Relaxed structures from a DFT study of Sc on Ta's site in Ta (Im-3m)

They can include metastable forms and reference structures, such as a clean host or a free molecule. Learned potentials proposed many of the starting structures, and made any amorphous part.

A periodic cell (ScTa215), relaxed in r2SCAN:
216
Lattice="-9.9163 9.9163 9.9163 9.9163 -9.9163 9.9163 9.9163 9.9163 -9.9163" pbc="T T T"
Ta 8.224 8.224 -8.224
Ta 6.6 6.6 -6.6
Ta 9.916 6.605 -6.605
Ta 6.605 9.916 -6.605
Ta 4.958 4.958 -4.958
Ta 8.268 4.955 -4.955
Ta 11.565 4.955 -4.955
Ta 4.955 8.268 -4.955
Ta 8.263 8.263 -4.958
Ta 4.955 11.565 -4.955
Ta 3.316 3.316 -3.316
Ta 6.611 3.304 -3.304
Ta 9.916 3.303 -3.303
Ta 13.222 3.304 -3.304
Ta 3.304 6.611 -3.304
Ta 6.612 6.612 -3.305
Ta 9.916 6.61 -3.303
Ta 3.303 9.916 -3.303
Ta 6.61 9.916 -3.303
Ta 3.304 13.222 -3.304
Ta 1.692 1.692 -1.692
Ta 4.958 1.653 -1.653
Ta 8.261 1.652 -1.652
Ta 11.572 1.652 -1.652
Ta 14.874 1.653 -1.653
Ta 1.653 4.958 -1.653
Ta 8.265 4.958 -1.652
Ta 11.568 4.958 -1.652
Ta 1.652 8.261 -1.652
Ta 4.958 8.265 -1.652
Ta 8.264 8.264 -1.656
Ta 1.652 11.572 -1.652
Ta 4.958 11.568 -1.652
Ta 1.653 14.874 -1.653
Ta 4.961 4.961 -1.648
Sc 0 0 0
Ta 3.304 0 0
Ta 6.618 0 0
Ta 9.916 0 0
Ta 13.215 0 0
Ta 16.529 0 0
Ta 0 3.304 0
Ta 3.312 3.312 0
Ta 6.613 3.307 0
Ta 9.916 3.305 0
Ta 13.22 3.307 0
Ta 0 6.618 0
Ta 3.307 6.613 0
Ta 6.613 6.613 0
Ta 9.916 6.612 0
Ta 0 9.916 0
Ta 3.305 9.916 0
Ta 6.612 9.916 0
Ta 0 13.215 0
Ta 3.307 13.22 0
Ta 0 16.529 0
Ta 4.961 4.961 1.648
Ta 1.692 -1.692 1.692
Ta 4.958 -1.653 1.653
Ta 8.261 -1.652 1.652
Ta 11.572 -1.652 1.652
Ta 14.874 -1.653 1.653
Ta -1.692 1.692 1.692
Ta 1.692 1.692 1.692
Ta 4.958 1.653 1.653
Ta 8.261 1.652 1.652
Ta 11.572 1.652 1.652
Ta 14.874 1.653 1.653
Ta -1.653 4.958 1.653
Ta 1.653 4.958 1.653
Ta 8.265 4.958 1.652
Ta 11.568 4.958 1.652
Ta -1.652 8.261 1.652
Ta 1.652 8.261 1.652
Ta 4.958 8.265 1.652
Ta 8.264 8.264 1.656
Ta -1.652 11.572 1.652
Ta 1.652 11.572 1.652
Ta 4.958 11.568 1.652
Ta -1.653 14.874 1.653
Ta 1.653 14.874 1.653
Ta 3.316 -3.316 3.316
Ta 6.611 -3.304 3.304
Ta 9.916 -3.303 3.303
Ta 13.222 -3.304 3.304
Ta 0 0 3.304
Ta 3.312 0 3.312
Ta 6.613 0 3.307
Ta 9.916 0 3.305
Ta 13.22 0 3.307
Ta -3.316 3.316 3.316
Ta 0 3.312 3.312
Ta 3.316 3.316 3.316
Ta 6.611 3.304 3.304
Ta 9.916 3.303 3.303
Ta 13.222 3.304 3.304
Ta -3.304 6.611 3.304
Ta 0 6.613 3.307
Ta 3.304 6.611 3.304
Ta 6.612 6.612 3.305
Ta 9.916 6.61 3.303
Ta -3.303 9.916 3.303
Ta 0 9.916 3.305
Ta 3.303 9.916 3.303
Ta 6.61 9.916 3.303
Ta -3.304 13.222 3.304
Ta 0 13.22 3.307
Ta 3.304 13.222 3.304
Ta 4.958 -4.958 4.958
Ta 8.268 -4.955 4.955
Ta 11.565 -4.955 4.955
Ta 1.653 -1.653 4.958
Ta 8.265 -1.652 4.958
Ta 11.568 -1.652 4.958
Ta 4.961 -1.648 4.961
Ta 4.961 1.648 4.961
Ta -1.653 1.653 4.958
Ta 1.653 1.653 4.958
Ta 8.265 1.652 4.958
Ta 11.568 1.652 4.958
Ta -4.958 4.958 4.958
Ta -1.648 4.961 4.961
Ta 1.648 4.961 4.961
Ta 4.958 4.958 4.958
Ta 8.268 4.955 4.955
Ta 11.565 4.955 4.955
Ta -4.955 8.268 4.955
Ta -1.652 8.265 4.958
Ta 1.652 8.265 4.958
Ta 4.955 8.268 4.955
Ta 8.263 8.263 4.958
Ta -4.955 11.565 4.955
Ta -1.652 11.568 4.958
Ta 1.652 11.568 4.958
Ta 4.955 11.565 4.955
Ta 6.6 -6.6 6.6
Ta 9.916 -6.605 6.605
Ta 3.304 -3.304 6.611
Ta 6.612 -3.305 6.612
Ta 9.916 -3.303 6.61
Ta 0 0 6.618
Ta 3.307 0 6.613
Ta 6.613 0 6.613
Ta 9.916 0 6.612
Ta -3.304 3.304 6.611
Ta 0 3.307 6.613
Ta 3.304 3.304 6.611
Ta 6.612 3.305 6.612
Ta 9.916 3.303 6.61
Ta -6.6 6.6 6.6
Ta -3.305 6.612 6.612
Ta 0 6.613 6.613
Ta 3.305 6.612 6.612
Ta 6.6 6.6 6.6
Ta 9.916 6.605 6.605
Ta -6.605 9.916 6.605
Ta -3.303 9.916 6.61
Ta 0 9.916 6.612
Ta 3.303 9.916 6.61
Ta 6.605 9.916 6.605
Ta 8.224 -8.224 8.224
Ta -8.224 8.224 8.224
Ta 8.224 8.224 8.224
Ta 4.955 -4.955 8.268
Ta 8.263 -4.958 8.263
Ta 1.652 -1.652 8.261
Ta 4.958 -1.652 8.265
Ta 8.264 -1.656 8.264
Ta -1.652 1.652 8.261
Ta 1.652 1.652 8.261
Ta 4.958 1.652 8.265
Ta 8.264 1.656 8.264
Ta -4.955 4.955 8.268
Ta -1.652 4.958 8.265
Ta 1.652 4.958 8.265
Ta 4.955 4.955 8.268
Ta 8.263 4.958 8.263
Ta -4.958 8.263 8.263
Ta -1.656 8.264 8.264
Ta 1.656 8.264 8.264
Ta 4.958 8.263 8.263
Ta 6.605 -6.605 9.916
Ta 3.303 -3.303 9.916
Ta 6.61 -3.303 9.916
Ta 0 0 9.916
Ta 3.305 0 9.916
Ta 6.612 0 9.916
Ta -3.303 3.303 9.916
Ta 0 3.305 9.916
Ta 3.303 3.303 9.916
Ta 6.61 3.303 9.916
Ta -6.605 6.605 9.916
Ta -3.303 6.61 9.916
Ta 0 6.612 9.916
Ta 3.303 6.61 9.916
Ta 6.605 6.605 9.916
Ta 4.955 -4.955 11.565
Ta 1.652 -1.652 11.572
Ta 4.958 -1.652 11.568
Ta -1.652 1.652 11.572
Ta 1.652 1.652 11.572
Ta 4.958 1.652 11.568
Ta -4.955 4.955 11.565
Ta -1.652 4.958 11.568
Ta 1.652 4.958 11.568
Ta 4.955 4.955 11.565
Ta 3.304 -3.304 13.222
Ta 0 0 13.215
Ta 3.307 0 13.22
Ta -3.304 3.304 13.222
Ta 0 3.307 13.22
Ta 3.304 3.304 13.222
Ta 1.653 -1.653 14.874
Ta -1.653 1.653 14.874
Ta 1.653 1.653 14.874
Ta 0 0 16.529
